Relaxed structures from a DFT study of the aqueous cleavage of the Si-O bond of Si(CH3)3-OSi(OH)3 (a cluster model of a silylated oxide or low-k film) by two HF; 3 further explicit waters, its parts already together

They can include metastable forms and fragments. Learned potentials proposed many of the starting structures.

The reactants' complex (3 C, 2 F, 20 H, 7 O and 2 Si atoms, singlet), relaxed in B3LYP-D4 in a continuum of water:
34
pbc="F F F"
C -0.3 2.175 -1.985
Si 0.991 1.872 -0.681
C 2.556 1.188 -1.424
C 1.31 3.4 0.331
O 0.348 0.69 0.362
Si 0.993 -0.375 1.437
O 2.294 0.385 2.07
O 1.479 -1.742 0.693
O -0.096 -0.675 2.609
F -1.966 -2.56 2.291
F -3.493 -1.052 1.506
O -1.545 -1.899 -1.82
O -0.584 -3.441 0.177
O -2.15 0.03 -0.339
H 0.076 2.921 -2.705
H -0.533 1.253 -2.542
H -1.234 2.564 -1.55
H 2.358 0.249 -1.966
H 2.98 1.912 -2.14
H 3.317 0.989 -0.653
H 0.381 3.754 0.808
H 2.053 3.208 1.12
H 1.693 4.21 -0.312
H 2.84 -0.087 2.717
H 0.797 -2.423 0.467
H -0.75 -1.409 2.52
H -2.306 -2.3 -2.268
H -1.223 -2.574 -1.167
H -2.696 -0.35 0.427
H -2.776 -1.811 1.905
H -1.153 -3.271 0.966
H -0.459 -4.401 0.128
H -1.938 -0.767 -0.994
H -1.264 0.337 0.012

The products' complex (3 C, 2 F, 20 H, 7 O and 2 Si atoms, singlet), relaxed in B3LYP-D4 in a continuum of water:
34
pbc="F F F"
C 2.286 0.038 -1.742
Si 0.653 -0.809 -1.978
C 0.504 -1.697 -3.597
C -0.798 0.276 -1.588
O -0.88 -0.306 2.059
Si 0.666 -0.288 2.608
O 1.535 -1.419 1.799
O 0.792 -0.639 4.204
O 1.249 1.22 2.524
F -1.699 3.443 0.425
F 0.624 -2.008 -0.807
O -1.706 -2.502 0.806
O -2.64 1.663 1.739
O 0.968 2.843 0.424
H 2.391 0.406 -0.709
H 2.364 0.903 -2.423
H 3.124 -0.644 -1.955
H 0.524 -0.969 -4.426
H 1.338 -2.402 -3.743
H -0.444 -2.256 -3.658
H -0.846 1.113 -2.304
H -1.743 -0.286 -1.654
H -0.711 0.696 -0.575
H 1.287 -1.653 0.887
H 0.613 -1.549 4.485
H 1.131 1.778 1.706
H -2.899 1.974 2.621
H -1.967 0.942 1.889
H -2.544 -2.376 0.334
H -1.032 -2.564 0.106
H -1.236 -1.127 1.614
H -2.106 2.691 0.998
H 0.02 3.085 0.356
H 1.181 2.422 -0.422
